Relaxed structures from a DFT study of Ta on Mo's site beside a vacancy of S in free-standing monolayer 2H-MoS2

They can include metastable forms and reference structures, such as a clean host or a free molecule. Learned potentials proposed many of the starting structures, and made any amorphous part.

A slab (Mo35S71Ta, charge +2, net moment 1 μB), relaxed in r2SCAN+rVV10:
107
Lattice="19.0338 0 0 -9.5169 16.4837 0 0 0 19" pbc="T T F"
S 0.001 1.879 7.937
S 3.2 1.864 7.917
S 15.835 1.864 7.915
S -1.621 4.594 7.918
S 1.622 4.593 7.919
S -7.907 15.522 7.891
S 7.909 15.522 7.89
S 6.356 1.844 7.977
S 9.517 1.84 7.989
S 12.678 1.844 7.976
S 4.774 4.593 7.983
S 7.936 4.587 7.997
S 11.098 4.587 7.996
S 14.261 4.594 7.981
S -3.181 7.33 7.979
S 0.001 7.327 7.965
S 3.182 7.33 7.98
S 6.349 7.327 7.997
S 9.517 7.327 8.004
S 12.685 7.328 7.997
S -4.756 10.064 7.989
S -1.586 10.069 7.98
S 1.586 10.068 7.98
S 4.756 10.064 7.989
S 7.931 10.062 7.995
S 11.104 10.063 7.995
S -6.33 12.796 7.975
S -3.166 12.813 7.977
S 0 12.817 7.978
S 3.166 12.813 7.976
S 6.331 12.795 7.974
S 9.518 12.801 7.978
S -4.739 15.568 7.959
S -1.579 15.569 7.976
S 1.579 15.569 7.975
S 4.74 15.567 7.957
Mo -1.6 2.77 9.435
Mo 1.601 2.769 9.436
Ta -9.515 16.479 9.396
Mo 3.165 0.025 9.47
Mo 6.349 0.005 9.522
Mo 9.517 0.002 9.534
Mo 12.685 0.005 9.52
Mo 15.869 0.024 9.467
Mo 4.756 2.753 9.523
Mo 7.93 2.751 9.544
Mo 11.104 2.751 9.543
Mo 14.279 2.753 9.521
Mo -3.171 5.496 9.527
Mo 0.001 5.461 9.482
Mo 3.171 5.496 9.529
Mo 12.686 5.498 9.549
Mo -4.755 8.24 9.546
Mo -1.586 8.232 9.528
Mo 1.587 8.232 9.528
Mo 4.756 8.24 9.547
Mo -6.341 10.981 9.542
Mo -3.167 10.985 9.537
Mo 0.001 10.985 9.532
Mo 3.167 10.985 9.536
Mo 6.342 10.98 9.542
Mo 9.517 10.991 9.542
Mo -7.914 13.724 9.511
Mo -4.756 13.739 9.521
Mo -1.586 13.735 9.53
Mo 1.586 13.735 9.529
Mo 4.758 13.739 9.519
Mo 7.914 13.726 9.51
Mo 6.348 5.497 9.55
Mo 9.517 5.497 9.556
Mo 7.928 8.241 9.556
Mo 11.106 8.24 9.555
S 3.109 1.839 11.027
S 15.925 1.839 11.025
S -1.556 4.524 11.036
S 1.557 4.524 11.037
S -7.945 15.615 11.025
S 4.782 15.59 11.048
S 7.946 15.615 11.024
S 6.333 1.829 11.082
S 9.518 1.829 11.094
S 12.702 1.829 11.08
S 4.75 4.575 11.086
S 7.929 4.576 11.106
S 11.106 4.576 11.105
S 14.284 4.575 11.084
S -3.161 7.317 11.089
S 0 7.286 11.063
S 3.161 7.318 11.09
S 6.339 7.326 11.107
S 9.517 7.327 11.11
S 12.695 7.326 11.106
S -4.75 10.073 11.096
S -1.58 10.063 11.086
S 1.581 10.064 11.086
S 4.75 10.074 11.096
S 7.929 10.079 11.1
S 11.105 10.079 11.1
S -6.34 12.829 11.075
S -3.173 12.826 11.082
S 0.001 12.819 11.084
S 3.174 12.826 11.081
S 6.341 12.829 11.074
S 9.517 12.839 11.067
S -4.781 15.59 11.05
S -1.59 15.568 11.082
S 1.592 15.568 11.081

A slab (Mo35S71Ta, charge +2, net moment 3 μB), relaxed in r2SCAN+rVV10:
107
Lattice="19.0338 0 0 -9.5169 16.4837 0 0 0 19" pbc="T T F"
S 3.195 1.862 7.921
S 15.837 1.862 7.922
S -1.622 4.595 7.924
S 1.62 4.596 7.923
S -7.9 15.523 7.884
S 7.898 15.522 7.884
S 6.357 1.845 7.977
S 9.516 1.836 7.989
S 12.675 1.844 7.978
S -0.001 1.873 7.951
S 4.772 4.589 7.984
S 7.932 4.586 7.997
S 11.1 4.586 7.997
S 14.261 4.589 7.985
S -3.18 7.33 7.983
S -0.001 7.324 7.969
S 3.178 7.33 7.982
S 6.35 7.328 7.998
S 9.516 7.322 8.002
S 12.683 7.328 7.998
S -4.756 10.062 7.989
S -1.589 10.07 7.983
S 1.588 10.071 7.983
S 4.754 10.062 7.989
S 7.926 10.063 7.995
S 11.107 10.063 7.994
S -6.337 12.798 7.975
S -3.165 12.814 7.979
S -0.001 12.814 7.981
S 3.164 12.815 7.979
S 6.335 12.798 7.975
S 9.516 12.793 7.974
S -4.738 15.562 7.959
S -1.582 15.569 7.978
S 1.58 15.57 7.978
S 4.737 15.562 7.959
Mo -1.602 2.778 9.446
Mo 1.601 2.78 9.446
Ta 9.514 16.454 9.393
Mo 3.172 0.023 9.474
Mo 6.344 0.008 9.526
Mo 9.516 -0.001 9.539
Mo 12.688 0.008 9.526
Mo 15.86 0.024 9.475
Mo 4.755 2.748 9.526
Mo 14.277 2.748 9.527
Mo 7.933 2.751 9.546
Mo 11.1 2.751 9.547
Mo -3.174 5.496 9.535
Mo -0.001 5.46 9.492
Mo 3.173 5.496 9.534
Mo -1.585 8.233 9.534
Mo 1.584 8.234 9.534
Mo -6.337 10.982 9.545
Mo -3.173 10.987 9.542
Mo -0.001 10.982 9.538
Mo 3.172 10.987 9.542
Mo 6.335 10.982 9.545
Mo 9.516 10.983 9.544
Mo -7.928 13.729 9.512
Mo -4.759 13.734 9.525
Mo -1.583 13.736 9.536
Mo 1.582 13.737 9.536
Mo 4.758 13.735 9.525
Mo 7.927 13.728 9.512
Mo 6.344 5.499 9.553
Mo 9.516 5.493 9.558
Mo 12.688 5.498 9.553
Mo -4.756 8.236 9.55
Mo 4.755 8.237 9.55
Mo 7.932 8.241 9.557
Mo 11.1 8.241 9.557
S 3.106 1.839 11.036
S 15.925 1.839 11.037
S -7.943 15.617 11.033
S 7.942 15.616 11.034
S 6.335 1.831 11.089
S 9.516 1.826 11.101
S 12.697 1.831 11.09
S -1.561 4.53 11.052
S 1.56 4.531 11.051
S 4.751 4.572 11.092
S 7.926 4.577 11.11
S 11.106 4.577 11.111
S 14.281 4.572 11.093
S -3.161 7.318 11.098
S -0.001 7.286 11.072
S 3.16 7.318 11.098
S 6.342 7.327 11.112
S 9.516 7.324 11.116
S 12.691 7.327 11.112
S -4.752 10.07 11.104
S -1.585 10.065 11.094
S 1.584 10.065 11.094
S 4.751 10.07 11.104
S 7.926 10.078 11.105
S 11.107 10.078 11.106
S -6.349 12.83 11.081
S -3.174 12.827 11.09
S -0.001 12.817 11.093
S 3.172 12.827 11.09
S 6.347 12.83 11.081
S 9.516 12.83 11.076
S -4.78 15.585 11.059
S -1.595 15.57 11.09
S 1.593 15.571 11.09
S 4.779 15.585 11.059

A slab (Mo35S71Ta, charge +1, net moment 2 μB), relaxed in r2SCAN+rVV10:
107
Lattice="19.0338 0 0 -9.5169 16.4837 0 0 0 19" pbc="T T F"
S 0 1.88 7.934
S 3.2 1.864 7.917
S 15.835 1.864 7.915
S -1.62 4.593 7.918
S 1.621 4.593 7.919
S -7.907 15.522 7.89
S 7.908 15.522 7.889
S 6.356 1.843 7.975
S 9.516 1.839 7.986
S 12.678 1.843 7.973
S 4.773 4.593 7.981
S 7.935 4.586 7.994
S 11.098 4.587 7.993
S 14.261 4.593 7.979
S -3.181 7.33 7.978
S 0 7.327 7.965
S 3.181 7.33 7.979
S 6.348 7.328 7.995
S 9.517 7.327 8.001
S 12.685 7.328 7.994
S -4.755 10.065 7.988
S -1.586 10.069 7.979
S 1.586 10.069 7.979
S 4.755 10.065 7.988
S 7.93 10.063 7.993
S 11.104 10.063 7.993
S -6.33 12.796 7.972
S -3.166 12.813 7.976
S 0 12.817 7.977
S 3.166 12.813 7.975
S 6.33 12.796 7.972
S 9.517 12.801 7.977
S -4.74 15.567 7.957
S -1.579 15.568 7.974
S 1.578 15.568 7.973
S 4.74 15.567 7.956
Mo -1.6 2.77 9.437
Mo 1.6 2.769 9.439
Ta -9.516 16.481 9.395
Mo 3.166 0.026 9.47
Mo 6.349 0.005 9.522
Mo 9.517 0.002 9.534
Mo 12.685 0.005 9.52
Mo 15.868 0.026 9.468
Mo 4.757 2.754 9.522
Mo 7.93 2.751 9.543
Mo 11.104 2.751 9.542
Mo 14.276 2.754 9.52
Mo -3.171 5.496 9.527
Mo 0 5.461 9.484
Mo 3.17 5.496 9.529
Mo 6.347 5.498 9.549
Mo 12.686 5.498 9.548
Mo -4.756 8.239 9.546
Mo -1.587 8.233 9.529
Mo 1.587 8.233 9.529
Mo 4.756 8.239 9.546
Mo -6.341 10.982 9.542
Mo -3.167 10.985 9.537
Mo 0 10.985 9.533
Mo 3.167 10.985 9.537
Mo 6.341 10.982 9.542
Mo 9.517 10.99 9.542
Mo -7.914 13.724 9.511
Mo -4.757 13.739 9.521
Mo -1.586 13.736 9.531
Mo 1.586 13.736 9.53
Mo 4.757 13.739 9.52
Mo 7.913 13.724 9.51
Mo 9.517 5.497 9.554
Mo 7.928 8.241 9.555
Mo 11.105 8.241 9.554
S 3.111 1.84 11.03
S 15.922 1.84 11.028
S -1.558 4.525 11.041
S 1.557 4.525 11.042
S -7.946 15.615 11.027
S 7.945 15.615 11.026
S 6.334 1.829 11.084
S 9.517 1.829 11.095
S 12.701 1.829 11.082
S 4.751 4.576 11.088
S 7.929 4.576 11.106
S 11.105 4.576 11.105
S 14.283 4.575 11.086
S -3.162 7.317 11.092
S 0 7.286 11.065
S 3.162 7.317 11.092
S 6.339 7.326 11.108
S 9.517 7.327 11.111
S 12.694 7.326 11.107
S -4.75 10.073 11.098
S -1.581 10.063 11.089
S 1.581 10.064 11.089
S 4.75 10.073 11.098
S 7.929 10.079 11.102
S 11.105 10.078 11.102
S -6.34 12.829 11.079
S -3.173 12.826 11.084
S 0 12.82 11.086
S 3.174 12.826 11.084
S 6.34 12.829 11.078
S 9.517 12.837 11.069
S -4.781 15.59 11.053
S -1.591 15.569 11.085
S 1.591 15.57 11.084
S 4.781 15.591 11.051

A slab (Mo35S71Ta, charge +1), relaxed in r2SCAN+rVV10:
107
Lattice="19.0338 0 0 -9.5169 16.4837 0 0 0 19" pbc="T T F"
S 3.238 1.868 7.923
S 15.795 1.868 7.922
S -1.647 4.622 7.936
S 1.647 4.622 7.936
S -7.876 15.472 7.866
S 7.876 15.473 7.866
S 6.371 1.845 7.982
S 9.516 1.839 7.999
S 12.661 1.844 7.981
S 4.787 4.604 8.002
S 7.939 4.591 8.011
S 11.093 4.591 8.01
S 14.246 4.603 8.001
S -3.189 7.341 7.997
S 0 7.32 7.991
S 3.188 7.341 7.998
S 6.353 7.331 8.015
S 9.516 7.327 8.02
S 12.68 7.331 8.014
S -4.756 10.063 8.004
S -1.586 10.066 7.996
S 1.586 10.066 7.997
S 4.756 10.063 8.004
S 7.928 10.056 8.008
S 11.105 10.056 8.008
S -6.324 12.777 7.975
S -3.166 12.81 7.988
S 0 12.813 7.992
S 3.166 12.81 7.988
S 6.323 12.777 7.975
S 9.516 12.775 7.982
S -4.735 15.563 7.963
S -1.578 15.566 7.984
S 1.577 15.566 7.984
S 4.734 15.563 7.962
S 0 1.859 8.239
Ta 9.517 16.319 9.378
Mo 3.172 0.029 9.471
Mo 6.351 0.006 9.532
Mo 9.517 0 9.547
Mo 12.682 0.006 9.531
Mo 15.861 0.029 9.47
Mo 1.688 2.822 9.463
Mo 4.784 2.754 9.537
Mo 14.249 2.754 9.536
Mo 17.344 2.822 9.463
Mo 0 5.453 9.512
Mo -7.909 13.702 9.515
Mo -4.76 13.731 9.531
Mo -1.587 13.735 9.544
Mo 1.586 13.735 9.544
Mo 4.76 13.731 9.531
Mo 7.908 13.703 9.515
Mo 7.936 2.752 9.558
Mo 11.097 2.752 9.558
Mo -3.185 5.515 9.554
Mo 3.184 5.515 9.555
Mo 6.356 5.503 9.57
Mo 9.517 5.498 9.575
Mo 12.677 5.503 9.569
Mo -1.591 8.233 9.551
Mo 1.591 8.233 9.551
Mo 4.761 8.243 9.568
Mo 7.931 8.241 9.575
Mo 11.102 8.241 9.575
Mo 14.272 8.243 9.568
Mo -6.338 10.978 9.558
Mo -3.17 10.985 9.554
Mo 0 10.982 9.551
Mo 3.17 10.985 9.555
Mo 6.338 10.978 9.559
Mo 9.516 10.975 9.557
S -7.932 15.587 11.042
S 7.932 15.588 11.042
S 3.15 1.838 11.053
S 6.349 1.826 11.102
S 9.517 1.825 11.113
S 12.684 1.826 11.102
S 15.882 1.839 11.053
S -1.584 4.551 11.08
S 1.583 4.551 11.08
S 4.766 4.578 11.108
S 7.934 4.576 11.128
S 11.1 4.576 11.127
S 14.267 4.578 11.107
S -3.172 7.331 11.12
S 0 7.284 11.086
S 3.171 7.331 11.12
S 6.345 7.33 11.132
S 9.517 7.327 11.134
S 12.688 7.33 11.131
S -4.752 10.076 11.12
S -1.582 10.066 11.109
S 1.582 10.066 11.109
S 4.752 10.077 11.121
S 7.929 10.078 11.124
S 11.104 10.078 11.124
S -6.34 12.82 11.097
S -3.177 12.828 11.099
S 0 12.821 11.102
S 3.176 12.828 11.099
S 6.34 12.821 11.097
S 9.516 12.827 11.081
S -4.784 15.59 11.058
S -1.592 15.568 11.098
S 1.592 15.568 11.098
S 4.784 15.591 11.057

A slab (Mo35S71Ta, charge +1, net moment 4 μB), relaxed in r2SCAN+rVV10:
107
Lattice="19.0338 0 0 -9.5169 16.4837 0 0 0 19" pbc="T T F"
S 3.253 1.83 7.898
S 15.774 1.814 7.879
S 1.606 4.62 7.921
S -1.602 4.659 7.892
S -7.901 15.513 7.906
S 7.909 15.53 7.925
S 6.374 1.831 7.979
S 9.512 1.832 7.989
S 12.655 1.833 7.971
S -0.009 1.882 7.976
S 4.778 4.594 7.977
S 7.938 4.586 7.996
S 11.089 4.585 7.993
S 14.247 4.596 7.964
S -3.188 7.35 7.975
S 3.187 7.343 7.981
S 6.35 7.332 8.003
S 9.513 7.332 8.005
S 12.679 7.338 7.996
S 0.001 7.358 7.968
S -4.761 10.076 7.996
S -1.586 10.081 7.991
S 1.589 10.077 7.994
S 4.759 10.073 7.999
S 7.931 10.071 8.008
S 11.101 10.069 8.005
S -6.334 12.799 7.99
S -3.163 12.81 7.991
S 0 12.816 7.992
S 3.166 12.81 7.992
S 6.339 12.799 7.99
S 9.516 12.803 7.994
S 4.719 15.545 7.964
S -4.729 15.553 7.969
S -1.573 15.56 7.985
S 1.573 15.558 7.985
Mo 1.69 2.726 9.406
Mo 17.328 2.786 9.363
Ta -9.468 16.475 9.434
Mo 3.183 0.018 9.487
Mo 9.518 -0.001 9.546
Mo 12.676 0.002 9.529
Mo 15.83 0.001 9.483
Mo 4.774 2.747 9.519
Mo 7.935 2.75 9.548
Mo 11.094 2.747 9.544
Mo 14.265 2.746 9.504
Mo 0 5.506 9.488
Mo 3.171 5.499 9.517
Mo 12.681 5.499 9.542
Mo 15.857 5.499 9.505
Mo -4.761 8.247 9.55
Mo -1.591 8.242 9.536
Mo 1.591 8.238 9.539
Mo -7.922 13.72 9.536
Mo -4.751 13.732 9.539
Mo -1.583 13.733 9.548
Mo 1.583 13.731 9.548
Mo 4.756 13.732 9.539
Mo 7.922 13.735 9.535
Mo -3.158 16.48 9.533
Mo 6.35 5.494 9.55
Mo 9.516 5.5 9.558
Mo 4.758 8.245 9.555
Mo 7.93 8.244 9.564
Mo 11.1 8.241 9.562
Mo -6.342 10.985 9.558
Mo -3.17 10.984 9.553
Mo 0.001 10.988 9.551
Mo 3.171 10.986 9.555
Mo 6.339 10.984 9.559
Mo 9.518 10.99 9.561
S 15.902 1.83 11.026
S -1.567 4.521 11.012
S 1.564 4.505 11.018
S 7.939 15.628 11.043
S 3.147 1.825 11.052
S 6.342 1.828 11.091
S 9.516 1.83 11.106
S 12.697 1.835 11.083
S 4.748 4.573 11.082
S 7.93 4.578 11.111
S 11.105 4.576 11.106
S 14.282 4.572 11.071
S -3.169 7.309 11.088
S -0.002 7.307 11.077
S 3.166 7.31 11.097
S 6.34 7.321 11.114
S 9.515 7.326 11.121
S 12.692 7.323 11.109
S -4.755 10.071 11.113
S -1.583 10.065 11.105
S 1.584 10.063 11.106
S 4.753 10.072 11.117
S 7.929 10.077 11.119
S 11.105 10.074 11.118
S -6.338 12.826 11.1
S -3.171 12.82 11.104
S 0 12.819 11.108
S 3.173 12.823 11.105
S 6.344 12.829 11.101
S 9.517 12.835 11.097
S -7.923 15.61 11.065
S -4.766 15.58 11.069
S -1.585 15.568 11.102
S 1.588 15.568 11.1
S 4.759 15.578 11.071

A slab (Mo35S71Ta, net moment 1 μB), relaxed in r2SCAN+rVV10:
107
Lattice="19.0338 0 0 -9.5169 16.4837 0 0 0 19" pbc="T T F"
S -0.001 1.865 7.93
S 3.192 1.859 7.925
S 15.841 1.859 7.926
S -1.616 4.581 7.923
S 1.615 4.582 7.922
S -7.913 15.527 7.891
S 7.912 15.527 7.892
S 6.351 1.84 7.978
S 9.517 1.836 7.989
S 12.682 1.84 7.979
S 4.769 4.589 7.982
S 7.934 4.584 7.994
S 11.1 4.584 7.995
S 14.265 4.589 7.983
S -3.18 7.326 7.98
S 0 7.322 7.967
S 3.179 7.327 7.979
S 6.348 7.328 7.993
S 9.517 7.327 7.999
S 12.686 7.328 7.994
S -4.758 10.068 7.987
S -1.587 10.07 7.979
S 1.587 10.07 7.979
S 4.758 10.068 7.987
S 7.93 10.068 7.991
S 11.104 10.067 7.991
S -6.34 12.805 7.972
S -3.171 12.816 7.978
S 0 12.818 7.98
S 3.171 12.817 7.979
S 6.339 12.805 7.972
S 9.516 12.804 7.976
S -4.749 15.568 7.961
S -1.583 15.568 7.978
S 1.583 15.568 7.978
S 4.749 15.568 7.962
Mo -1.594 2.762 9.45
Mo 1.593 2.762 9.449
Ta 9.517 16.467 9.417
Mo 3.164 0.027 9.482
Mo 6.343 0.003 9.526
Mo 9.517 0 9.538
Mo 12.69 0.003 9.528
Mo 15.87 0.028 9.483
Mo 7.929 2.749 9.544
Mo 11.104 2.75 9.545
Mo 4.755 2.752 9.527
Mo 14.278 2.752 9.528
Mo -3.168 5.493 9.531
Mo 0 5.458 9.49
Mo 3.167 5.493 9.53
Mo 6.345 5.497 9.548
Mo 12.689 5.497 9.549
Mo -4.756 8.239 9.546
Mo -1.586 8.232 9.53
Mo 1.586 8.232 9.53
Mo 4.756 8.239 9.545
Mo -6.341 10.988 9.542
Mo -3.171 10.986 9.538
Mo 0 10.984 9.534
Mo 3.17 10.986 9.538
Mo 6.34 10.988 9.542
Mo 9.517 10.987 9.543
Mo -7.926 13.728 9.518
Mo -4.763 13.738 9.525
Mo -1.587 13.736 9.533
Mo 1.587 13.736 9.534
Mo 4.763 13.738 9.526
Mo 7.925 13.728 9.518
Mo 9.517 5.496 9.553
Mo 7.929 8.243 9.552
Mo 11.104 8.243 9.553
S 3.111 1.837 11.04
S 15.922 1.837 11.041
S 1.557 4.524 11.05
S -7.946 15.612 11.049
S 6.332 1.828 11.088
S 9.516 1.828 11.098
S 12.701 1.828 11.09
S -1.557 4.524 11.051
S 4.749 4.576 11.09
S 7.928 4.577 11.106
S 11.105 4.577 11.106
S 14.284 4.576 11.092
S -3.162 7.317 11.093
S 0 7.287 11.068
S 3.162 7.317 11.092
S 6.34 7.327 11.106
S 9.516 7.328 11.109
S 12.693 7.327 11.107
S -4.754 10.075 11.099
S -1.583 10.064 11.09
S 1.582 10.064 11.089
S 4.753 10.074 11.099
S 7.928 10.08 11.103
S 11.105 10.08 11.103
S -6.347 12.831 11.086
S -3.178 12.826 11.087
S 0 12.819 11.089
S 3.177 12.826 11.088
S 6.347 12.831 11.087
S 9.517 12.833 11.079
S -4.784 15.587 11.063
S -1.593 15.568 11.088
S 1.592 15.568 11.089
S 4.784 15.587 11.064
S 7.946 15.612 11.05

A slab (Mo35S71Ta, net moment 3 μB), relaxed in r2SCAN+rVV10:
107
Lattice="19.0338 0 0 -9.5169 16.4837 0 0 0 19" pbc="T T F"
S 3.251 1.83 7.889
S 15.783 1.831 7.89
S -1.608 4.632 7.905
S 1.607 4.633 7.904
S -7.911 15.522 7.913
S 7.911 15.522 7.912
S 6.376 1.831 7.968
S 9.518 1.831 7.984
S 12.659 1.83 7.969
S 0 1.879 7.957
S 4.779 4.594 7.967
S 7.94 4.584 7.988
S 11.095 4.584 7.988
S 14.255 4.593 7.968
S -3.183 7.347 7.972
S 0 7.35 7.966
S 3.184 7.347 7.972
S 6.352 7.334 7.993
S 9.517 7.332 8.001
S 12.683 7.334 7.993
S -4.759 10.074 7.993
S -1.586 10.079 7.984
S 1.587 10.079 7.984
S 4.759 10.074 7.993
S 7.932 10.071 8
S 11.102 10.071 8
S -6.333 12.8 7.982
S -3.163 12.811 7.983
S 0 12.816 7.985
S 3.164 12.812 7.983
S 6.333 12.801 7.982
S 9.517 12.808 7.992
S -4.728 15.552 7.961
S -1.573 15.56 7.977
S 1.574 15.56 7.977
S 4.729 15.552 7.962
Ta 0 0.017 9.429
Mo 17.358 2.749 9.386
Mo 1.677 2.75 9.384
Mo 3.183 0.015 9.475
Mo 15.852 0.015 9.476
Mo 4.774 2.744 9.505
Mo 7.936 2.748 9.539
Mo 11.098 2.748 9.54
Mo 14.26 2.744 9.507
Mo -3.172 5.503 9.507
Mo 0 5.49 9.481
Mo 3.172 5.503 9.505
Mo 6.35 5.497 9.539
Mo 12.684 5.497 9.54
Mo -4.758 8.244 9.546
Mo -1.589 8.243 9.531
Mo 1.589 8.243 9.53
Mo 4.758 8.244 9.545
Mo -3.168 10.988 9.546
Mo 0 10.988 9.543
Mo 3.168 10.987 9.545
Mo -7.913 13.728 9.529
Mo -4.751 13.733 9.531
Mo -1.583 13.734 9.54
Mo 1.584 13.734 9.54
Mo 4.752 13.733 9.531
Mo 7.914 13.728 9.529
Mo -3.158 16.482 9.523
Mo 0 16.481 9.538
Mo 3.159 16.482 9.524
Mo 9.517 5.497 9.551
Mo 7.93 8.244 9.556
Mo 11.104 8.244 9.556
Mo -6.341 10.986 9.551
Mo 6.341 10.986 9.551
Mo 9.517 10.992 9.554
S 3.137 1.832 11.029
S 15.897 1.831 11.03
S -1.569 4.514 11.007
S 1.57 4.514 11.007
S -7.933 15.619 11.043
S 7.935 15.619 11.042
S 6.34 1.829 11.08
S 9.517 1.829 11.097
S 12.694 1.829 11.081
S 4.748 4.572 11.068
S 7.928 4.576 11.101
S 11.106 4.576 11.101
S 14.286 4.572 11.069
S -3.164 7.313 11.087
S 0 7.3 11.065
S 3.165 7.313 11.086
S 6.34 7.322 11.103
S 9.517 7.326 11.111
S 12.694 7.322 11.104
S -4.752 10.072 11.105
S -1.583 10.066 11.098
S 1.583 10.065 11.097
S 4.752 10.071 11.104
S 7.929 10.077 11.11
S 11.105 10.077 11.11
S -6.336 12.828 11.093
S -3.17 12.823 11.096
S 0 12.819 11.098
S 3.171 12.823 11.096
S 6.337 12.828 11.093
S 9.517 12.839 11.086
S -4.767 15.583 11.059
S -1.587 15.568 11.092
S 1.587 15.568 11.093
S 4.768 15.583 11.059

A slab (Mo35S71Ta, charge +1, net moment 2 μB), relaxed in HSE06:
107
Lattice="18.902 0 0 -9.451 16.3696 0 0 0 19" pbc="T T F"
S 0 1.886 7.919
S 3.179 1.856 7.92
S 15.723 1.856 7.92
S -1.612 4.559 7.919
S 1.612 4.559 7.92
S -7.851 15.411 7.906
S 7.852 15.412 7.906
S 6.313 1.831 7.975
S 9.451 1.827 7.985
S 12.589 1.831 7.974
S 4.74 4.562 7.98
S 7.881 4.555 7.991
S 11.021 4.555 7.991
S 14.162 4.562 7.979
S -3.159 7.279 7.977
S 0 7.273 7.966
S 3.159 7.279 7.977
S 6.305 7.277 7.992
S 9.451 7.277 7.999
S 12.597 7.277 7.992
S -4.722 9.995 7.987
S -1.574 10 7.977
S 1.575 10 7.977
S 4.722 9.995 7.987
S 7.875 9.994 7.991
S 11.027 9.994 7.991
S -6.273 12.703 7.968
S -3.141 12.727 7.976
S 0 12.73 7.977
S 3.141 12.727 7.976
S 6.273 12.703 7.968
S 9.451 12.72 7.989
S -4.706 15.464 7.958
S -1.567 15.463 7.973
S 1.567 15.463 7.973
S 4.706 15.464 7.958
Ta 0.001 0.034 9.403
Mo 1.597 2.754 9.437
Mo 17.305 2.753 9.437
Mo 3.146 0.032 9.471
Mo 6.307 0.006 9.516
Mo 9.451 0.003 9.527
Mo 12.595 0.006 9.515
Mo 15.755 0.031 9.47
Mo 4.728 2.737 9.517
Mo 7.876 2.734 9.535
Mo 11.026 2.734 9.534
Mo 14.174 2.737 9.516
Mo 0 5.421 9.48
Mo -3.15 5.459 9.521
Mo 3.15 5.459 9.521
Mo 6.304 5.461 9.54
Mo 9.451 5.459 9.545
Mo 12.598 5.461 9.539
Mo -4.724 8.181 9.537
Mo -1.576 8.176 9.521
Mo 1.576 8.176 9.521
Mo 4.724 8.181 9.537
Mo 7.873 8.185 9.546
Mo 11.029 8.185 9.545
Mo -6.297 10.905 9.535
Mo -3.145 10.91 9.529
Mo 0 10.909 9.525
Mo 3.145 10.91 9.529
Mo 6.297 10.905 9.535
Mo 9.451 10.914 9.537
Mo -7.829 13.615 9.511
Mo -4.721 13.646 9.516
Mo -1.573 13.644 9.523
Mo 1.573 13.644 9.523
Mo 4.721 13.646 9.515
Mo 7.829 13.615 9.511
S 3.099 1.831 11.023
S 15.803 1.832 11.022
S -1.551 4.5 11.032
S 1.551 4.501 11.032
S 0 7.236 11.05
S -7.881 15.498 11.017
S -4.742 15.485 11.043
S 4.742 15.485 11.043
S 7.881 15.499 11.017
S 6.294 1.819 11.071
S 9.451 1.819 11.081
S 12.608 1.819 11.071
S 4.721 4.547 11.075
S 7.875 4.546 11.091
S 11.027 4.546 11.091
S 14.181 4.547 11.074
S -3.141 7.268 11.077
S 3.141 7.268 11.078
S 6.296 7.275 11.092
S 9.451 7.277 11.094
S 12.606 7.275 11.092
S -4.716 10.001 11.082
S -1.57 9.994 11.074
S 1.57 9.995 11.074
S 4.716 10.001 11.082
S 7.873 10.006 11.089
S 11.029 10.006 11.089
S -6.279 12.731 11.074
S -3.148 12.738 11.07
S 0 12.732 11.072
S 3.148 12.738 11.07
S 6.279 12.732 11.074
S 9.451 12.75 11.052
S -1.578 15.463 11.072
S 1.578 15.464 11.072

A slab (Mo35S71Ta, charge +1), relaxed in HSE06:
107
Lattice="18.902 0 0 -9.451 16.3696 0 0 0 19" pbc="T T F"
S 3.218 1.859 7.937
S 15.683 1.859 7.937
S -1.64 4.583 7.947
S 1.64 4.583 7.947
S -7.82 15.366 7.877
S 7.819 15.366 7.878
S 6.329 1.832 7.991
S 9.451 1.826 8.005
S 12.573 1.832 7.991
S 4.754 4.572 8.01
S 7.885 4.559 8.017
S 11.017 4.559 8.016
S 14.147 4.572 8.009
S -3.166 7.29 8.003
S 0 7.262 8
S 3.166 7.29 8.004
S 6.309 7.282 8.02
S 9.451 7.278 8.024
S 12.592 7.282 8.019
S -4.723 9.994 8.009
S -1.575 9.996 8.002
S 1.575 9.996 8.003
S 4.723 9.994 8.01
S 7.873 9.989 8.014
S 11.028 9.989 8.014
S -6.28 12.691 7.984
S -3.145 12.722 7.995
S 0 12.724 7.998
S 3.145 12.722 7.995
S 6.28 12.691 7.985
S 9.451 12.691 7.994
S -4.704 15.458 7.975
S -1.567 15.458 7.992
S 1.567 15.458 7.992
S 4.704 15.458 7.975
S 0 1.848 8.232
Ta 9.451 16.202 9.396
Mo 3.152 0.033 9.48
Mo 6.309 0.006 9.533
Mo 9.451 0 9.546
Mo 12.593 0.006 9.533
Mo 15.749 0.033 9.48
Mo 4.754 2.737 9.54
Mo 14.148 2.737 9.539
Mo 1.681 2.8 9.47
Mo 17.22 2.8 9.47
Mo 0 5.41 9.516
Mo -1.579 8.175 9.549
Mo 1.579 8.175 9.55
Mo 0 10.905 9.549
Mo -7.852 13.606 9.52
Mo -4.726 13.637 9.532
Mo -1.575 13.64 9.543
Mo 1.575 13.64 9.543
Mo 4.726 13.637 9.532
Mo 7.852 13.606 9.52
Mo 7.883 2.734 9.557
Mo 11.019 2.734 9.557
Mo -3.164 5.478 9.554
Mo 3.164 5.478 9.554
Mo 6.313 5.466 9.568
Mo 9.451 5.461 9.572
Mo 12.588 5.466 9.567
Mo 4.728 8.186 9.566
Mo 7.876 8.185 9.572
Mo 11.025 8.185 9.572
Mo 14.174 8.186 9.565
Mo -6.293 10.902 9.557
Mo -3.147 10.908 9.552
Mo 3.147 10.908 9.553
Mo 6.293 10.902 9.557
Mo 9.451 10.899 9.557
S 3.14 1.827 11.052
S 6.309 1.814 11.095
S 9.451 1.813 11.103
S 12.592 1.814 11.095
S 15.761 1.827 11.052
S -1.579 4.523 11.074
S 1.579 4.523 11.074
S 7.88 4.546 11.117
S 11.022 4.546 11.117
S 4.736 4.55 11.1
S 14.165 4.55 11.1
S 0 7.232 11.077
S -3.15 7.282 11.11
S 3.15 7.282 11.111
S 6.302 7.281 11.121
S 9.451 7.278 11.123
S 12.6 7.281 11.12
S -4.718 10.007 11.11
S -1.571 9.995 11.099
S 1.571 9.995 11.099
S 4.718 10.007 11.11
S 7.873 10.007 11.114
S 11.028 10.007 11.113
S -6.293 12.729 11.091
S -3.153 12.738 11.09
S 0 12.731 11.092
S 3.153 12.738 11.091
S 6.293 12.73 11.092
S 9.451 12.736 11.074
S -7.868 15.471 11.051
S -4.748 15.481 11.054
S -1.58 15.459 11.09
S 1.579 15.46 11.09
S 4.747 15.481 11.054
S 7.869 15.472 11.052
